Relaxed surfaces of YNi4Si (Cmmm)

Miller indices refer to the conventional cell with roughly a = 5.0 Å, b = 8.1 Å, c = 3.9 Å. A slab's termination, or an adsorbate's site, needn't be the most stable one. Unless it was free, the lattice is the bulk crystal's, which may come from another functional.

A (110) slab (16 Ni, 4 Si and 4 Y atoms), relaxed in r2SCAN with the first 12 atoms held:
24
Lattice="3.9114 0 0 0 4.7732 0 0 0 30.9364" pbc="T T F"
Ni 0 2.356 11.924
Ni 1.956 1.062 12.601
Si 1.956 3.449 12.601
Ni 0 4.542 13.278
Y 0 2.125 14.738
Ni 1.956 4.511 14.738
Ni 0 4.481 16.198
Si 1.956 0.801 16.875
Ni 1.956 3.187 16.875
Ni 0 1.893 17.552
Ni 1.956 1.863 19.012
Y 0 4.25 19.012
Ni 0 0.132 7.825
Si 1.956 1.307 8.329
Ni 1.956 3.765 8.451
Ni 0 2.432 8.782
Ni 1.956 2.377 10.437
Y 0 0 10.46
Ni 0 1.822 20.496
Si 1.956 2.904 21.121
Ni 1.956 0.544 21.201
Ni 0 4.019 21.844
Ni 1.956 3.854 23.192
Y 0 1.62 23.252

A (010) slab (16 Ni, 4 Si and 4 Y atoms), relaxed in r2SCAN with the first 9 atoms held:
24
Lattice="3.9114 0 0 0 5.0281 0 0 0 30.2445" pbc="T T F"
Ni 0 0 12.993
Ni 1.956 1.257 13.736
Ni 1.956 3.771 13.736
Ni 0 2.514 14.48
Y 0 0 15.765
Si 1.956 2.514 15.765
Ni 0 2.514 17.05
Ni 1.956 1.257 17.794
Ni 1.956 3.771 17.794
Y 0 0 7.741
Si 1.956 2.514 7.714
Ni 0 2.514 8.892
Ni 1.956 1.24 9.678
Ni 1.956 3.788 9.678
Ni 0 0 10.425
Si 1.956 0 11.715
Y 0 2.514 11.681
Ni 0 0 18.571
Si 1.956 0 19.825
Y 0 2.514 19.816
Ni 0 0 21.309
Ni 1.956 1.308 21.685
Ni 1.956 3.72 21.685
Ni 0 2.514 22.358

A (131) slab (48 Ni, 12 Si and 12 Y atoms), relaxed in r2SCAN:
72
Lattice="8.5643 0 0 -0.2917 9.1593 0 0 0 27.5071" pbc="T T F"
Ni 0.156 0.526 7.998
Ni 6.983 7.89 8.615
Si 2.22 1.078 8.719
Y -0.005 3.256 8.669
Ni 2.823 3.369 8.701
Ni 5.652 3.464 8.726
Ni 1.298 7.947 8.697
Y 4.166 7.873 8.696
Ni 6.578 1.1 8.771
Si 6.413 5.635 8.755
Ni 2.155 5.66 8.806
Ni 4.304 1.656 9.605
Ni -0.09 6.233 9.655
Ni 2.581 9.109 10.625
Ni 5.705 0.023 10.747
Ni 2.08 2.283 10.716
Si 6.338 2.313 10.691
Ni 7.019 4.521 10.651
Ni 1.311 4.572 10.743
Y 4.151 4.586 10.727
Si 1.945 6.88 10.713
Ni 6.197 6.872 10.703
Y 8.271 9.147 10.708
Ni 8.425 2.884 11.725
Ni 3.999 7.468 11.713
Y 4.133 1.244 12.718
Ni 6.958 1.209 12.675
Si 1.919 3.532 12.746
Ni 6.204 3.521 12.733
Ni 2.524 5.787 12.692
Y 8.269 5.817 12.718
Ni 1.785 8.108 12.73
Si 6.062 8.118 12.743
Ni 1.316 1.268 12.79
Ni 5.445 5.853 12.796
Ni 3.988 4.146 13.755
Ni 8.129 8.731 13.752
Ni 2.529 2.449 14.717
Ni 6.672 7.023 14.711
Si 1.925 0.185 14.761
Ni 6.205 0.196 14.774
Ni 5.451 2.508 14.832
Y 8.275 2.473 14.789
Ni 1.768 4.768 14.777
Si 6.055 4.759 14.764
Ni 1.029 7.089 14.815
Y 3.849 7.059 14.789
Ni 3.984 0.834 15.782
Ni 8.118 5.408 15.794
Ni 1.765 1.434 16.791
Si 6.071 1.404 16.816
Y 3.846 3.73 16.799
Ni 6.704 3.694 16.76
Si 1.608 5.996 16.794
Ni 5.92 6.004 16.804
Ni 2.242 8.305 16.764
Y 7.966 8.29 16.78
Ni 0.972 3.767 16.882
Ni 5.098 8.355 16.856
Ni 8.104 2.061 17.902
Ni 3.642 6.643 17.852
Ni 5.831 2.617 18.736
Ni 1.398 7.217 18.701
Ni 1.021 0.348 18.806
Ni 6.756 0.254 18.781
Y 3.85 0.461 18.838
Si 1.625 2.639 18.788
Ni 2.255 4.93 18.81
Y 7.951 5.003 18.811
Si 5.704 7.241 18.752
Ni 5.134 4.986 18.892
Ni 3.688 3.191 19.509

A (041) slab (48 Ni, 12 Si and 12 Y atoms), relaxed in r2SCAN:
72
Lattice="9.164 0 0 2.7588 9.6704 0 0 0 26.1053" pbc="T T F"
Y 9 0.045 7.886
Ni 4.552 1.308 8.365
Ni 5.907 6.164 8.355
Si 2.329 1.894 8.648
Si 3.732 6.832 8.647
Ni 6.903 1.999 8.708
Ni 7.511 4.332 8.707
Ni 8.243 6.849 8.698
Ni 8.966 9.166 8.704
Ni 9.27 2.655 8.782
Ni 10.616 7.342 8.756
Y 4.711 3.883 9.41
Y 6.149 8.704 9.458
Ni 9.384 5.159 9.963
Ni 7.916 0.371 10.196
Ni 1.089 0.984 10.359
Si 5.667 1.009 10.381
Ni 1.813 3.415 10.357
Ni 2.497 5.811 10.355
Si 7.061 5.82 10.358
Ni 3.162 8.263 10.353
Ni 3.456 1.632 10.636
Ni 4.837 6.46 10.638
Y 9.45 7.745 11.213
Y 8.055 2.951 11.251
Ni 3.508 4.234 11.901
Ni 4.863 9.061 11.891
Ni 4.455 0.029 12.149
Si 10.414 4.87 12.133
Si 9.033 0.04 12.194
Ni 5.146 2.464 12.173
Ni 5.842 4.867 12.172
Ni 6.536 7.284 12.15
Ni 8.195 5.515 12.349
Ni 6.774 0.673 12.423
Y 2.236 1.982 13.051
Y 3.607 6.808 13.054
Ni 8.233 8.117 13.683
Ni 6.812 3.275 13.756
Ni 9.166 3.924 13.933
Ni 9.862 6.326 13.932
Si 5.975 8.75 13.911
Ni 8.472 1.506 13.955
Si 4.594 3.92 13.973
Ni 10.552 8.762 13.956
Ni 2.335 4.556 14.204
Ni 3.739 9.399 14.215
Y 5.557 1.046 14.893
Y 6.953 5.84 14.854
Ni 1.006 2.33 15.467
Ni 2.387 7.158 15.469
Si 7.947 2.97 15.747
Ni 4.031 5.375 15.748
Ni 4.754 7.807 15.746
Si 9.34 7.782 15.724
Ni 2.681 0.528 15.752
Ni 3.346 2.98 15.751
Ni 7.092 8.419 15.909
Ni 5.624 3.631 16.143
Y 8.858 0.086 16.647
Y 10.297 4.908 16.695
Ni 4.392 1.449 17.349
Ni 5.738 6.135 17.323
Ni 6.764 1.941 17.408
Ni 7.497 4.459 17.399
Ni 8.105 6.791 17.397
Ni 8.801 9.294 17.401
Si 2.112 1.958 17.458
Si 3.515 6.897 17.457
Ni 10.455 7.482 17.74
Ni 9.1 2.627 17.75
Y 6.008 8.745 18.22

A (201) slab (40 Ni, 10 Si and 10 Y atoms), relaxed in r2SCAN:
60
Lattice="6.1711 0 0 -1.6711 12.2285 0 0 0 25.8743" pbc="T T F"
Si -1.436 12.029 7.888
Ni -0.19 1.859 8.741
Y 1.582 4.043 8.742
Y 0.76 10.076 8.681
Ni 2.023 0.804 8.772
Ni 4.734 3.998 8.804
Ni 3.537 6.035 8.772
Ni 1.216 6.981 8.802
Ni -0.985 7.878 8.798
Ni 4.002 10.099 8.766
Ni 2.661 12.158 8.779
Si 3.882 2.016 9.687
Si 3.051 8.101 9.716
Ni 3.06 0.001 10.818
Ni 1.824 2.117 10.78
Ni -0.415 3.074 10.816
Ni 3.486 4.023 10.827
Ni 2.249 6.113 10.828
Y 5.332 6.116 10.837
Ni 0.985 8.234 10.806
Ni -1.254 9.182 10.821
Ni 2.65 10.145 10.758
Y 6.154 0.024 10.871
Si 1.427 4.142 11.876
Si 0.595 10.25 11.871
Ni 1.877 0.074 12.943
Ni 0.606 2.163 12.937
Y 3.692 2.163 12.937
Ni 5.507 4.252 12.932
Ni 1.032 6.195 12.935
Ni -0.229 8.278 12.937
Y 2.856 8.278 12.937
Ni 4.681 10.36 12.939
Ni 2.44 11.325 12.913
Ni 3.273 5.23 12.961
Si 5.957 0.185 13.998
Si 5.118 6.305 14.003
Ni 3.898 0.304 15.047
Y 1.229 4.303 15.003
Y 0.381 10.44 15.037
Ni 3.463 10.442 15.046
Ni 1.627 1.253 15.058
Ni 5.56 2.21 15.094
Ni 4.324 4.326 15.056
Ni 3.062 6.41 15.116
Ni 0.796 7.373 15.053
Ni 4.728 8.322 15.068
Si 3.502 2.31 16.187
Si 2.661 8.454 16.158
Ni 2.65 0.328 17.07
Y 5.802 0.283 17.132
Ni 1.403 2.468 17.134
Ni 5.361 3.523 17.102
Ni 3.052 4.397 17.095
Ni 1.711 6.456 17.109
Ni 0.527 8.677 17.076
Ni 4.497 9.574 17.072
Ni 2.176 10.52 17.102
Y 4.953 6.479 17.193
Si 0.978 4.526 17.986

A (221) slab (48 Ni, 12 Si and 12 Y atoms), relaxed in r2SCAN:
72
Lattice="4.7732 0 0 -0.5235 17.8284 0 0 0 26.5524" pbc="T T F"
Y 0.004 0.134 7.855
Ni 2.431 4.055 8.403
Ni -0.208 13.002 8.398
Si 0.818 15.081 8.627
Ni 2.311 1.7 8.669
Ni 0.976 6.059 8.704
Si 3.448 6.145 8.652
Ni -0.288 10.626 8.7
Ni 3.16 15.068 8.663
Ni 1.889 17.095 8.928
Ni -0.156 8.164 8.984
Y 0.019 3.493 9.535
Y 2.153 12.373 9.48
Ni 2.308 7.655 9.92
Ni -0.306 16.503 10.116
Si 3.415 9.597 10.416
Si 1.319 0.696 10.506
Ni 3.715 0.722 10.45
Ni 2.389 5.189 10.51
Ni 1.037 9.625 10.463
Ni -0.27 14.089 10.49
Ni 2.412 2.771 10.81
Ni -0.219 11.682 10.787
Y 0.004 6.887 11.373
Y 2.129 15.783 11.411
Ni 0.236 2.095 12.015
Ni 2.358 11.001 11.956
Ni 2.384 8.566 12.287
Ni 1.069 13.042 12.334
Si 3.456 13.031 12.339
Si 1.326 4.117 12.373
Ni 3.71 4.121 12.361
Ni -0.261 17.501 12.357
Ni 2.432 6.15 12.715
Ni -0.225 15.081 12.693
Y 2.652 1.39 13.3
Y -0.004 10.29 13.252
Ni 0.216 5.53 13.838
Ni 2.35 14.427 13.859
Si 1.322 7.563 14.179
Ni 3.711 7.56 14.191
Ni 2.386 12.007 14.196
Ni 1.056 16.467 14.218
Si 3.442 16.478 14.214
Ni 0.264 3.115 14.265
Ni 2.412 9.585 14.537
Ni 0.29 0.68 14.596
Y -0.004 13.726 15.141
Y 2.644 4.793 15.179
Ni 0.236 8.91 15.743
Ni 2.344 17.826 15.765
Ni 0.26 6.491 16.042
Si 1.329 10.985 16.047
Ni 1.612 2.056 16.089
Si 4.006 2.083 16.136
Ni 3.706 10.959 16.102
Ni 2.395 15.42 16.063
Ni 2.431 13.006 16.436
Ni 0.34 4.025 16.633
Y 2.63 8.187 17.017
Y -0.028 17.136 17.072
Ni 2.804 3.516 17.569
Ni 0.236 12.413 17.624
Ni 1.672 5.621 17.848
Ni 2.937 1.055 17.852
Si 3.973 5.535 17.9
Ni 0.337 9.98 17.883
Si 1.306 14.428 17.925
Ni 3.738 14.441 17.89
Ni 0.217 7.626 18.149
Ni 2.333 16.507 18.155
Y 2.645 11.546 18.697

A (100) slab (20 Ni, 5 Si and 5 Y atoms), relaxed in r2SCAN with the first 12 atoms held:
30
Lattice="3.9114 0 0 0 8.1149 0 0 0 26.6132" pbc="T T F"
Si 1.956 0 11.421
Ni 0 1.285 11.421
Y 0 4.057 11.421
Ni 0 6.83 11.421
Ni 1.956 2.029 12.678
Ni 1.956 6.086 12.678
Y 0 0 13.935
Ni 0 2.772 13.935
Si 1.956 4.057 13.935
Ni 0 5.343 13.935
Ni 1.956 2.029 15.192
Ni 1.956 6.086 15.192
Ni 1.956 1.919 7.84
Ni 1.956 6.196 7.84
Y 0 0 8.879
Ni 0 2.817 8.904
Si 1.956 4.057 8.859
Ni 0 5.298 8.904
Ni 1.956 2.012 10.173
Ni 1.956 6.103 10.173
Si 1.956 0 16.438
Y 0 4.057 16.415
Ni 0 1.289 16.459
Ni 0 6.826 16.459
Ni 1.956 1.969 17.754
Ni 1.956 6.146 17.754
Y 0 0 18.828
Ni 0 2.83 18.821
Ni 0 5.284 18.821
Si 1.956 4.057 18.893

A (130) slab (40 Ni, 10 Si and 10 Y atoms), relaxed in r2SCAN:
60
Lattice="7.8227 0 0 0 8.5643 0 0 0 27.2107" pbc="T T F"
Si 5.867 2.59 7.862
Ni 5.867 6.862 7.914
Ni 0.017 3.19 8.828
Ni 3.895 3.19 8.828
Y 3.999 0.328 8.866
Y 7.735 0.328 8.866
Ni 5.867 4.624 8.914
Ni 0.031 5.95 8.889
Ni 3.88 5.95 8.889
Ni 1.956 4.546 9.054
Ni 1.956 2.366 9.994
Si 1.956 6.644 9.978
Ni 5.867 2.36 10.101
Si 5.867 6.662 10.087
Ni 1.956 0.155 11.106
Ni 0.009 7.274 11.127
Ni 3.902 7.274 11.127
Ni 5.867 0.154 11.229
Y 0.001 4.432 11.241
Y 3.91 4.432 11.241
Ni 3.912 1.594 11.277
Ni 7.822 1.594 11.277
Si 1.956 2.201 12.391
Ni 1.956 6.518 12.389
Ni 5.867 6.516 12.427
Si 5.867 2.212 12.472
Ni 0.009 2.814 13.539
Ni 3.902 2.814 13.539
Y 0 0 13.605
Y 3.911 0 13.605
Ni 1.956 4.277 13.589
Ni 5.867 4.288 13.621
Ni 3.92 5.751 13.672
Ni 7.814 5.751 13.672
Si 1.956 6.352 14.739
Ni 1.956 2.049 14.784
Ni 5.867 2.046 14.821
Si 5.867 6.363 14.819
Ni 0.001 6.971 15.934
Ni 3.911 6.971 15.934
Y 3.913 4.132 15.97
Y 7.822 4.132 15.97
Ni 1.956 8.41 15.982
Ni 3.921 1.29 16.084
Ni 7.813 1.29 16.084
Ni 5.867 8.41 16.105
Si 1.956 1.902 17.123
Ni 1.956 6.205 17.109
Si 5.867 1.921 17.233
Ni 5.867 6.198 17.217
Ni 5.867 4.018 18.157
Ni 3.943 2.614 18.322
Ni 7.791 2.614 18.322
Ni 1.956 3.94 18.297
Y 0.088 8.236 18.345
Y 3.823 8.236 18.345
Ni 3.928 5.374 18.383
Ni 7.806 5.374 18.383
Ni 1.956 1.702 19.297
Si 1.956 5.975 19.348
